Relaxed structures from a DFT study of Zr on Si's site at the intrinsic stacking fault on (111) in SiC (F-43m)

They can include metastable forms, forms that only their symmetry keeps from distorting, and reference structures, such as a clean host or a free molecule. Many lattices were held, and may come from another functional. Learned potentials proposed many of the starting structures, and made any amorphous part.

A periodic cell with the fault and a point defect at one site (132 C, 131 Si and 1 Zr atoms), relaxed in r2SCAN:
264
Lattice="9.2362 -5.3325 0 0 10.6651 0 0 0 27.6685" pbc="T T T"
C 4.618 -2.667 1.871
C 7.697 -2.666 1.871
C 0.002 0.001 1.867
C 3.079 0 1.87
C 6.156 0.001 1.867
C 1.54 2.666 1.87
C 4.618 2.666 1.87
C 7.698 2.666 1.871
C 0 5.333 1.871
C 3.079 5.33 1.867
C 6.158 5.333 1.871
C 1.54 7.998 1.871
Si 6.158 -3.555 2.498
Si 1.54 -0.889 2.495
Si 4.618 -0.889 2.495
Si 7.693 -0.887 2.493
Si 0.001 1.777 2.495
Si 3.079 1.777 2.496
Si 6.157 1.777 2.495
Si 1.54 4.443 2.495
Si 4.618 4.443 2.495
Si 7.701 4.446 2.493
Si 0 7.11 2.498
Si 3.079 7.105 2.493
C 6.158 -3.555 4.385
C 1.541 -0.89 4.38
C 4.616 -0.89 4.38
C 7.689 -0.884 4.375
C 0 1.779 4.38
C 3.079 1.777 4.383
C 6.157 1.779 4.38
C 1.538 4.442 4.38
C 4.62 4.442 4.38
C 7.705 4.448 4.375
C 0 7.11 4.385
C 3.079 7.1 4.375
Si 7.7 -4.442 5.009
Si 6.154 -1.776 5.009
Si 9.226 -1.771 4.995
Si 1.539 0.888 5.007
Si 4.618 0.888 5.007
Si 7.694 0.891 5.009
Si 3.079 3.555 5.007
Si 6.168 3.561 4.995
Si 1.539 6.218 5.009
Si 4.619 6.218 5.009
Si 0.003 8.889 5.009
Si 3.079 8.875 4.995
C 7.702 -4.439 6.898
C 6.15 -1.776 6.898
C 9.213 -1.764 6.867
C 1.541 0.889 6.897
C 4.617 0.889 6.897
C 7.692 0.894 6.898
C 3.079 3.554 6.897
C 6.18 3.568 6.867
C 1.537 6.214 6.898
C 4.62 6.214 6.898
C 0.007 8.889 6.898
C 3.079 8.861 6.867
Si 7.689 -2.66 7.524
Si 0.003 0.002 7.528
Si 3.079 -0.037 7.494
Si 6.154 0.002 7.528
Si 9.227 0.004 7.524
Si 1.507 2.685 7.493
Si 4.65 2.685 7.493
Si 7.704 2.672 7.524
Si 3.079 5.329 7.528
Si 6.167 5.336 7.524
Si 1.54 7.989 7.524
Si 4.617 7.989 7.524
C 3.079 -0.205 9.341
C 1.362 2.769 9.341
C 4.795 2.768 9.341
C 7.664 -2.657 9.415
C 0.006 0.004 9.418
C 6.151 0.003 9.418
C 9.211 0.024 9.415
C 7.729 2.676 9.415
C 3.079 5.325 9.417
C 6.182 5.356 9.416
C 1.531 7.966 9.415
C 4.626 7.966 9.415
Si 6.157 -3.555 10.046
Si 9.192 -3.543 10.039
Si 4.63 -0.934 10.039
Si 7.69 -0.885 10.046
Si 6.202 1.789 10.039
Si 7.704 4.448 10.046
Si 1.507 4.477 10.039
Si 4.65 4.476 10.039
Si 0 7.11 10.046
Si 3.078 7.102 10.046
Si 1.527 9.732 10.039
Zr 3.078 1.778 10.051
C 6.158 -3.555 11.935
C 1.54 -0.889 11.935
C 4.617 -0.889 11.935
C 7.696 -0.889 11.936
C 0.001 1.778 11.935
C 6.157 1.778 11.935
C 1.539 4.443 11.935
C 4.618 4.443 11.935
C 7.697 4.444 11.936
C 0 7.11 11.935
C 3.079 7.109 11.936
C 3.079 1.778 12.161
Si 3.079 -1.778 12.572
Si 6.158 -1.779 12.57
Si 1.523 0.879 12.616
Si 4.634 0.879 12.616
Si 7.699 0.888 12.57
Si 0 3.555 12.572
Si 3.079 3.574 12.616
Si 6.158 3.555 12.572
Si 1.538 6.223 12.571
Si 4.619 6.223 12.571
Si 7.695 6.221 12.571
Si -0.001 8.886 12.571
C 3.079 -1.775 14.465
C 6.159 -1.78 14.463
C 1.522 0.878 14.497
C 4.636 0.878 14.497
C 7.699 0.888 14.463
C 0.002 3.553 14.465
C 3.079 3.575 14.497
C 6.155 3.554 14.465
C 9.235 3.553 14.463
C 1.539 6.223 14.463
C 4.618 6.223 14.463
C 7.695 6.22 14.463
Si 6.157 -3.556 15.093
Si 9.229 -3.556 15.107
Si 4.622 -0.895 15.107
Si 7.698 -0.89 15.094
Si 3.079 1.777 15.095
Si 6.165 1.777 15.107
Si 7.696 4.443 15.094
Si 1.536 4.45 15.107
Si 4.621 4.45 15.107
Si 0 7.11 15.093
Si 3.079 7.111 15.095
Si 1.535 9.77 15.107
C 6.158 -3.555 16.985
C 9.233 -3.553 16.993
C 4.618 -0.894 16.994
C 7.696 -0.888 16.986
C 3.079 1.777 16.988
C 6.161 1.779 16.993
C 1.536 4.446 16.994
C 4.622 4.445 16.994
C 7.698 4.444 16.986
C 0 7.11 16.985
C 3.079 7.108 16.986
C 1.54 9.771 16.993
Si 7.696 -4.444 17.613
Si 6.158 -1.779 17.614
Si 9.234 -1.776 17.616
Si 1.539 0.888 17.612
Si 4.618 0.888 17.612
Si 7.698 0.889 17.614
Si 3.079 3.555 17.612
Si 6.16 3.556 17.616
Si 1.539 6.222 17.614
Si 4.619 6.222 17.614
Si -0.001 8.886 17.613
Si 3.079 8.884 17.616
C 6.159 -1.779 19.497
C 1.539 0.888 19.496
C 4.619 0.888 19.497
C 7.698 0.888 19.497
C -0.001 3.555 19.499
C 3.079 3.555 19.496
C 6.158 3.555 19.498
C 1.54 6.222 19.497
C 4.619 6.222 19.497
C 7.696 6.221 19.497
C -0.001 8.886 19.497
C 3.079 8.886 19.499
Si 4.619 -2.667 20.124
Si 7.697 -2.667 20.124
Si 3.079 -0.001 20.123
Si 6.158 -0.001 20.123
Si 1.539 2.666 20.123
Si 4.618 2.666 20.123
Si 7.697 2.666 20.124
Si 0.001 5.332 20.124
Si 3.079 5.333 20.123
Si 6.157 5.332 20.124
Si 1.539 7.999 20.124
Si -0.001 10.664 20.122
C 4.619 -2.667 22.008
C 7.697 -2.667 22.008
C 0 0 22.007
C 3.079 -0.001 22.007
C 6.158 0 22.007
C 1.539 2.666 22.007
C 4.618 2.666 22.007
C 7.697 2.666 22.008
C 0.001 5.332 22.008
C 3.079 5.332 22.007
C 6.157 5.332 22.008
C 1.54 7.998 22.008
Si 6.158 -3.556 22.633
Si 1.539 -0.889 22.633
Si 4.619 -0.889 22.633
Si 7.697 -0.889 22.633
Si 0 1.777 22.633
Si 3.079 1.777 22.632
Si 6.158 1.777 22.633
Si 1.54 4.443 22.633
Si 4.618 4.443 22.633
Si 7.697 4.443 22.633
Si 0 7.11 22.633
Si 3.079 7.11 22.633
C 6.158 -3.555 24.517
C 1.54 -0.889 24.517
C 4.619 -0.889 24.517
C 7.697 -0.889 24.517
C 0 1.777 24.517
C 3.079 1.777 24.516
C 6.158 1.777 24.517
C 1.54 4.443 24.517
C 4.618 4.443 24.517
C 7.697 4.443 24.517
C 0.001 7.11 24.517
C 3.079 7.11 24.517
Si 7.697 -4.444 25.143
Si 3.079 -1.778 25.143
Si 6.158 -1.778 25.143
Si 1.54 0.888 25.142
Si 4.618 0.888 25.142
Si 7.697 0.889 25.143
Si 0 3.555 25.143
Si 3.079 3.554 25.142
Si 6.158 3.555 25.143
Si 1.54 6.221 25.143
Si 4.619 6.221 25.143
Si 0 8.887 25.143
C 7.697 -4.444 27.028
C 3.079 -1.778 27.029
C 6.158 -1.778 27.028
C 1.54 0.888 27.027
C 4.618 0.888 27.027
C 7.697 0.889 27.028
C 0 3.555 27.029
C 3.079 3.554 27.027
C 6.158 3.555 27.028
C 1.54 6.221 27.028
C 4.619 6.221 27.028
C 0.001 8.887 27.028
Si 4.619 -2.667 27.654
Si 7.697 -2.667 27.654
Si 0.001 0 27.652
Si 3.079 0 27.653
Si 6.157 0 27.652
Si 1.54 2.666 27.653
Si 4.618 2.666 27.653
Si 7.698 2.666 27.654
Si 0 5.333 27.654
Si 3.079 5.331 27.652
Si 6.158 5.332 27.654
Si 1.54 7.998 27.654

A periodic cell with the fault and a point defect at one site (132 C, 131 Si and 1 Zr atoms), relaxed in r2SCAN:
264
Lattice="9.2362 -5.3325 0 0 10.6651 0 0 0 27.6685" pbc="T T T"
C 3.079 -0.205 1.799
C 1.363 2.768 1.799
C 4.796 2.768 1.799
C 7.665 -2.657 1.874
C 0.007 0.003 1.875
C 6.152 0.003 1.875
C 9.212 0.023 1.873
C 7.73 2.675 1.874
C 3.079 5.325 1.875
C 6.183 5.355 1.874
C 1.532 7.965 1.874
C 4.627 7.965 1.874
Si 6.158 -3.556 2.505
Si 9.192 -3.544 2.498
Si 4.631 -0.934 2.498
Si 7.69 -0.885 2.504
Zr 3.08 1.777 2.511
Si 6.203 1.788 2.498
Si 7.705 4.448 2.504
Si 1.508 4.476 2.498
Si 4.651 4.476 2.498
Si 0.001 7.109 2.505
Si 3.079 7.101 2.504
Si 1.527 9.732 2.498
C 6.158 -3.555 4.396
C 1.54 -0.889 4.394
C 4.619 -0.889 4.394
C 7.697 -0.889 4.394
C 0.001 1.777 4.394
C 6.158 1.777 4.394
C 1.54 4.443 4.394
C 4.618 4.443 4.394
C 7.697 4.443 4.394
C 0 7.11 4.396
C 3.079 7.11 4.394
C 3.079 1.777 4.622
Si 3.079 -1.778 5.024
Si 6.16 -1.779 5.026
Si 7.699 0.887 5.026
Si 0 3.555 5.024
Si 6.158 3.555 5.024
Si 9.235 3.554 5.026
Si 1.54 6.223 5.026
Si 4.618 6.223 5.026
Si 7.696 6.22 5.026
Si 1.524 0.879 5.072
Si 4.635 0.879 5.072
Si 3.079 3.573 5.072
C 3.079 -1.776 6.912
C 6.161 -1.778 6.914
C 1.521 0.878 6.949
C 4.637 0.878 6.949
C 7.699 0.886 6.914
C 0.002 3.554 6.912
C 3.079 3.576 6.949
C 6.156 3.554 6.912
C 9.233 3.554 6.914
C 1.541 6.224 6.914
C 4.617 6.224 6.914
C 7.695 6.219 6.914
Si 4.619 -2.664 7.54
Si 7.699 -2.668 7.54
Si 7.696 2.664 7.54
Si 0.003 5.332 7.54
Si 6.155 5.332 7.54
Si 1.539 8.001 7.54
Si 3.079 -0.002 7.552
Si 6.169 -0.007 7.557
Si 1.538 2.667 7.552
Si 4.62 2.667 7.552
Si 3.079 5.345 7.557
Si 9.226 5.326 7.557
C 4.618 -2.665 9.427
C 7.698 -2.667 9.427
C 3.079 -0.001 9.435
C 6.164 -0.004 9.438
C 1.538 2.667 9.435
C 4.619 2.667 9.435
C 7.696 2.665 9.427
C 0.001 5.332 9.427
C 3.079 5.34 9.439
C 6.156 5.332 9.427
C 9.229 5.329 9.438
C 1.539 8 9.427
Si 6.157 -3.555 10.052
Si 9.235 -3.557 10.057
Si 4.62 -0.889 10.057
Si 7.701 -0.891 10.058
Si 3.079 1.778 10.058
Si 6.159 1.776 10.057
Si 1.54 4.446 10.057
Si 4.617 4.446 10.057
Si 7.693 4.441 10.058
Si 0 7.11 10.052
Si 3.079 7.115 10.058
Si 1.537 9.776 10.057
C 6.157 -3.555 11.938
C 9.235 -3.555 11.941
C 1.539 -0.889 11.941
C 4.618 -0.889 11.941
C 7.699 -0.89 11.941
C 3.078 1.778 11.941
C 6.158 1.777 11.941
C 1.539 4.445 11.941
C 4.618 4.445 11.941
C 7.694 4.442 11.941
C 0 7.11 11.938
C 3.079 7.113 11.941
Si 3.079 -1.776 12.572
Si 6.158 -1.778 12.57
Si 1.539 0.889 12.57
Si 4.618 0.889 12.57
Si 7.697 0.888 12.57
Si 0.001 3.555 12.572
Si 3.078 3.556 12.57
Si 6.156 3.555 12.572
Si 9.235 3.555 12.57
Si 1.539 6.222 12.57
Si 4.618 6.222 12.57
Si 7.696 6.221 12.57
C 7.696 -4.444 14.459
C 3.078 -1.777 14.46
C 6.157 -1.778 14.459
C 1.539 0.889 14.459
C 4.618 0.889 14.459
C 7.697 0.889 14.459
C 0 3.555 14.46
C 3.078 3.555 14.459
C 6.157 3.555 14.46
C 1.539 6.222 14.459
C 4.618 6.222 14.459
C -0.001 8.888 14.459
Si 6.157 -3.555 15.088
Si 1.539 -0.889 15.088
Si 4.618 -0.889 15.088
Si 7.697 -0.889 15.088
Si -0.001 1.777 15.088
Si 3.078 1.778 15.088
Si 6.157 1.777 15.088
Si 1.539 4.444 15.088
Si 4.618 4.444 15.088
Si 7.696 4.444 15.088
Si 0 7.11 15.088
Si 3.078 7.11 15.088
C 6.158 -3.555 16.977
C 1.539 -0.889 16.977
C 4.618 -0.889 16.977
C 7.697 -0.889 16.977
C 0 1.777 16.977
C 3.079 1.777 16.976
C 6.158 1.777 16.977
C 1.539 4.444 16.977
C 4.618 4.444 16.977
C 7.697 4.444 16.977
C 0 7.11 16.977
C 3.079 7.11 16.977
Si 7.697 -4.444 17.602
Si 3.079 -1.778 17.602
Si 6.157 -1.778 17.602
Si 1.54 0.889 17.601
Si 4.618 0.889 17.601
Si 7.697 0.889 17.602
Si 0 3.555 17.602
Si 3.079 3.554 17.601
Si 6.158 3.555 17.602
Si 1.539 6.221 17.602
Si 4.618 6.221 17.602
Si 0 8.887 17.602
C 7.697 -4.444 19.485
C 3.079 -1.778 19.486
C 6.157 -1.778 19.485
C 1.54 0.889 19.484
C 4.618 0.889 19.484
C 7.697 0.889 19.485
C 0 3.555 19.486
C 3.079 3.554 19.484
C 6.158 3.555 19.486
C 1.539 6.221 19.485
C 4.618 6.221 19.485
C 0 8.887 19.485
Si 4.618 -2.667 20.112
Si 7.697 -2.667 20.112
Si 0.001 0 20.11
Si 3.079 0 20.111
Si 6.157 0 20.11
Si 1.54 2.666 20.111
Si 4.618 2.666 20.111
Si 7.697 2.666 20.112
Si 0 5.332 20.112
Si 3.079 5.331 20.11
Si 6.158 5.332 20.112
Si 1.539 7.998 20.112
C 7.697 -2.666 21.997
C 0.002 0.001 21.993
C 3.079 0 21.996
C 6.156 0.001 21.993
C 1.54 2.666 21.996
C 4.618 2.666 21.996
C 7.698 2.666 21.997
C 0 5.332 21.997
C 3.079 5.33 21.993
C 6.159 5.332 21.997
C 1.54 7.997 21.997
C 4.618 7.997 21.997
Si 6.158 -3.555 22.624
Si 1.54 -0.889 22.621
Si 4.618 -0.889 22.621
Si 7.693 -0.887 22.619
Si 0.001 1.777 22.621
Si 3.079 1.777 22.622
Si 6.158 1.777 22.621
Si 1.54 4.443 22.621
Si 4.618 4.443 22.621
Si 7.701 4.446 22.619
Si 0 7.11 22.624
Si 3.079 7.105 22.619
C 6.158 -3.556 24.511
C 1.542 -0.89 24.506
C 4.617 -0.89 24.506
C 7.689 -0.885 24.501
C 0.001 1.779 24.506
C 3.079 1.777 24.508
C 6.158 1.779 24.506
C 1.538 4.442 24.506
C 4.62 4.442 24.506
C 7.705 4.448 24.501
C 0 7.11 24.511
C 3.079 7.1 24.501
Si 7.7 -4.442 25.136
Si 6.155 -1.777 25.136
Si 9.226 -1.772 25.121
Si 1.54 0.888 25.134
Si 4.619 0.888 25.133
Si 7.695 0.89 25.136
Si 3.079 3.555 25.134
Si 6.168 3.561 25.121
Si 1.539 6.217 25.136
Si 4.619 6.217 25.136
Si 0.004 8.888 25.136
Si 3.079 8.875 25.121
C 7.703 -4.439 27.024
C 6.151 -1.776 27.024
C 9.214 -1.765 26.994
C 1.541 0.889 27.024
C 4.617 0.889 27.024
C 7.692 0.893 27.024
C 3.079 3.553 27.024
C 6.181 3.568 26.994
C 1.538 6.214 27.024
C 4.621 6.214 27.024
C 0.007 8.889 27.024
C 3.079 8.86 26.994
Si 3.079 -0.037 27.62
Si 1.508 2.684 27.62
Si 4.65 2.684 27.62
Si 7.69 -2.661 27.65
Si 0.003 0.001 27.654
Si 6.155 0.001 27.654
Si 9.228 0.004 27.65
Si 7.705 2.671 27.65
Si 3.079 5.329 27.654
Si 6.167 5.336 27.65
Si 1.541 7.989 27.65
Si 4.618 7.989 27.65

A periodic cell with the fault and a point defect at one site (132 C, 131 Si and 1 Zr atoms), relaxed in r2SCAN:
264
Lattice="9.2362 -5.3325 0 0 10.6651 0 0 0 27.6685" pbc="T T T"
C 4.619 -2.667 1.88
C 7.698 -2.667 1.881
C 3.079 -0.001 1.881
C 6.158 0 1.882
C 1.54 2.666 1.881
C 4.619 2.666 1.881
C 7.698 2.666 1.881
C 0.001 5.332 1.881
C 3.08 5.332 1.883
C 6.159 5.332 1.881
C 1.54 7.999 1.881
C 0.001 0 2.108
Si 6.158 -3.556 2.51
Si 4.621 -0.891 2.512
Si 7.698 -0.887 2.512
Si 3.079 1.777 2.51
Si 6.156 1.776 2.512
Si 1.54 4.446 2.512
Si 4.617 4.442 2.512
Si 0.001 7.11 2.51
Si 3.082 7.109 2.512
Si 1.556 -0.899 2.558
Si 0.001 1.796 2.558
Si 7.682 4.434 2.558
C 6.16 -3.556 4.398
C 1.558 -0.899 4.435
C 4.621 -0.891 4.4
C 7.698 -0.886 4.4
C 0.001 1.798 4.435
C 3.078 1.776 4.398
C 6.155 1.777 4.4
C 1.539 4.447 4.4
C 4.617 4.441 4.4
C 7.679 4.433 4.435
C 0.001 7.111 4.398
C 3.082 7.109 4.4
Si 7.696 -4.443 5.038
Si 3.09 -1.784 5.043
Si 6.161 -1.778 5.026
Si 1.542 0.89 5.038
Si 4.617 0.886 5.026
Si 7.696 0.891 5.026
Si 6.147 3.548 5.043
Si 0.001 3.568 5.043
Si 3.077 3.555 5.026
Si 1.541 6.223 5.026
Si 4.62 6.219 5.026
Si 0.001 8.885 5.038
C 7.696 -4.443 6.921
C 3.086 -1.781 6.924
C 6.159 -1.778 6.913
C 1.541 0.889 6.921
C 4.617 0.888 6.913
C 7.697 0.89 6.913
C 0.001 3.563 6.924
C 3.078 3.555 6.913
C 6.151 3.551 6.924
C 1.54 6.223 6.913
C 4.62 6.22 6.913
C 0 8.886 6.921
Si 4.623 -2.669 7.545
Si 7.698 -2.664 7.544
Si 0.001 0 7.544
Si 3.081 -0.001 7.544
Si 6.158 0 7.539
Si 1.539 2.668 7.544
Si 4.614 2.664 7.545
Si 7.695 2.666 7.544
Si 0 5.337 7.545
Si 3.079 5.333 7.539
Si 6.157 5.331 7.544
Si 1.542 7.998 7.544
C 4.621 -2.667 9.428
C 7.697 -2.665 9.428
C 0 0 9.428
C 3.08 0 9.428
C 6.158 0 9.425
C 1.54 2.667 9.428
C 4.616 2.665 9.428
C 7.697 2.666 9.428
C 0 5.336 9.428
C 3.079 5.333 9.425
C 6.157 5.333 9.428
C 1.54 7.999 9.428
Si 6.159 -3.555 10.054
Si 1.54 -0.888 10.053
Si 4.619 -0.889 10.052
Si 7.697 -0.887 10.052
Si 0 1.778 10.053
Si 3.078 1.777 10.054
Si 6.157 1.777 10.052
Si 1.54 4.445 10.052
Si 4.618 4.444 10.052
Si 7.697 4.444 10.053
Si 0 7.112 10.054
Si 3.08 7.11 10.052
C 6.158 -3.555 11.937
C 1.54 -0.888 11.936
C 4.619 -0.888 11.936
C 7.697 -0.888 11.936
C 0 1.778 11.937
C 3.078 1.778 11.937
C 6.157 1.778 11.936
C 1.54 4.445 11.936
C 4.618 4.444 11.936
C 7.697 4.444 11.937
C 0 7.111 11.937
C 3.079 7.111 11.936
Si 7.697 -4.443 12.567
Si 3.079 -1.777 12.566
Si 6.158 -1.777 12.567
Si 1.539 0.889 12.567
Si 4.618 0.889 12.567
Si 7.697 0.89 12.567
Si 0 3.556 12.566
Si 3.079 3.556 12.567
Si 6.157 3.556 12.566
Si 1.54 6.222 12.567
Si 4.618 6.222 12.567
Si 0 8.888 12.567
C 7.697 -4.443 14.455
C 3.079 -1.777 14.455
C 6.158 -1.777 14.455
C 1.54 0.89 14.455
C 4.618 0.889 14.455
C 7.697 0.889 14.455
C 0 3.556 14.455
C 3.079 3.556 14.455
C 6.158 3.556 14.455
C 1.54 6.222 14.455
C 4.618 6.222 14.455
C 0 8.888 14.455
Si 6.158 -3.554 15.084
Si 1.539 -0.888 15.084
Si 4.618 -0.888 15.084
Si 7.697 -0.888 15.084
Si 0 1.778 15.084
Si 3.079 1.778 15.084
Si 6.158 1.778 15.084
Si 1.54 4.445 15.084
Si 4.618 4.445 15.084
Si 7.697 4.445 15.084
Si 0 7.111 15.084
Si 3.079 7.111 15.084
C 6.158 -3.554 16.974
C 1.539 -0.888 16.972
C 4.618 -0.888 16.973
C 7.697 -0.888 16.973
C 0 1.778 16.972
C 3.079 1.778 16.974
C 6.158 1.778 16.973
C 1.54 4.444 16.973
C 4.618 4.445 16.973
C 7.698 4.445 16.972
C 0 7.11 16.974
C 3.079 7.111 16.973
Si 7.697 -4.443 17.598
Si 3.078 -1.776 17.596
Si 6.158 -1.777 17.598
Si 1.54 0.889 17.597
Si 4.619 0.889 17.598
Si 7.697 0.889 17.598
Si 0 3.555 17.596
Si 3.079 3.556 17.598
Si 6.159 3.556 17.596
Si 1.54 6.222 17.598
Si 4.618 6.222 17.598
Si 0 8.888 17.597
C 7.698 -4.444 19.481
C 3.077 -1.776 19.478
C 6.157 -1.777 19.482
C 1.54 0.889 19.481
C 4.619 0.889 19.482
C 7.697 0.888 19.482
C 0.001 3.553 19.478
C 3.08 3.556 19.482
C 6.16 3.556 19.478
C 1.54 6.221 19.482
C 4.618 6.222 19.482
C 0 8.888 19.481
Si 4.615 -2.664 20.105
Si 7.697 -2.666 20.107
Si 0.001 0 20.108
Si 3.079 0 20.107
Si 6.158 0 20.11
Si 1.54 2.666 20.107
Si 4.622 2.669 20.105
Si 7.698 2.667 20.107
Si 0.001 5.329 20.105
Si 3.079 5.333 20.11
Si 6.158 5.333 20.107
Si 1.54 7.999 20.107
C 4.611 -2.662 21.987
C 7.696 -2.667 21.991
C 0.001 0 21.994
C 3.079 0.001 21.991
C 6.158 0 21.997
C 1.542 2.665 21.991
C 4.627 2.671 21.987
C 7.699 2.665 21.991
C 0.001 5.323 21.987
C 3.079 5.332 21.997
C 6.158 5.334 21.991
C 1.538 7.998 21.991
Si 6.148 -3.549 22.607
Si 1.54 -0.889 22.619
Si 4.616 -0.887 22.621
Si 7.697 -0.892 22.621
Si 0.001 1.777 22.619
Si 3.09 1.783 22.607
Si 6.161 1.779 22.621
Si 1.541 4.44 22.621
Si 4.621 4.446 22.621
Si 7.697 4.444 22.619
Si 0.001 7.098 22.607
Si 3.076 7.111 22.621
C 6.136 -3.542 24.479
C 1.539 -0.888 24.509
C 4.614 -0.884 24.509
C 7.696 -0.896 24.509
C 0.001 1.776 24.509
C 3.102 1.79 24.479
C 6.165 1.779 24.509
C 1.542 4.437 24.509
C 4.624 4.448 24.509
C 7.699 4.444 24.509
C 0.001 7.083 24.479
C 3.073 7.112 24.509
Si 7.666 -4.426 25.106
Si 3.077 -1.776 25.14
Si 6.15 -1.774 25.136
Si 1.572 0.907 25.106
Si 4.627 0.894 25.136
Si 7.699 0.879 25.136
Si 0.001 3.551 25.14
Si 3.088 3.559 25.136
Si 6.161 3.556 25.14
Si 1.539 6.211 25.136
Si 4.611 6.226 25.136
Si 0.001 8.851 25.106
C 7.521 -4.342 26.953
C 3.073 -1.774 27.03
C 6.134 -1.755 27.028
C 4.651 0.898 27.028
C 7.69 0.855 27.028
C 1.717 0.991 26.953
C 0.001 3.547 27.03
C 3.104 3.578 27.028
C 6.164 3.558 27.03
C 1.548 6.188 27.028
C 4.587 6.231 27.028
C 0.001 8.683 26.953
Si 4.612 -2.662 27.659
Si 7.666 -2.634 27.652
Zr 0.001 -0.001 27.665
Si 3.124 0.011 27.652
Si 6.158 -0.001 27.659
Si 7.685 2.622 27.652
Si 1.572 2.699 27.652
Si 4.626 2.67 27.659
Si 0.001 5.324 27.659
Si 3.08 5.332 27.659
Si 6.114 5.343 27.652
Si 1.553 7.954 27.652
